Relaxed crystal structures

KPaN2 (R-3m), relaxed in r2SCAN:
{"group": "R-3m", "cell": {"a": 3.598, "c": 19.147}, "sites": [["K", "3a", 0, 0, 0], ["Pa", "3b", 0, 0, 0.5], ["N", "6c", 0, 0, 0.2205]]}

NaPaN2 (R-3m), relaxed in r2SCAN:
{"group": "R-3m", "cell": {"a": 3.573, "c": 16.851}, "sites": [["Na", "3a", 0, 0, 0], ["Pa", "3b", 0, 0, 0.5], ["N", "6c", 0, 0, 0.2282]]}

CsPaN2 (I-42d), relaxed in r2SCAN:
{"group": "I-42d", "cell": {"a": 6.663, "c": 9.173}, "sites": [["Pa", "4a", 0, 0, 0], ["Cs", "4b", 0, 0, 0.5], ["N", "8d", 0.1125, 0.25, 0.125]]}

LiPaN2 (P2/m), relaxed in r2SCAN:
{"group": "P2/m", "cell": {"a": 6.273, "b": 3.521, "c": 5.381, "beta": 90.56}, "sites": [["Pa", "1a", 0, 0, 0], ["Pa", "1e", 0.5, 0.5, 0], ["N", "2m", 0.3368, 0, 0.1878], ["N", "2n", 0.8307, 0.5, 0.1939], ["Li", "2m", 0.2787, 0, 0.5469]]}

CaHfN2 (R-3m), relaxed in PBEsol:
{"group": "R-3m", "cell": {"a": 3.259, "c": 16.638}, "sites": [["Ca", "3a", 0, 0, 0], ["Hf", "3b", 0, 0, 0.5], ["N", "6c", 0, 0, 0.238]]}
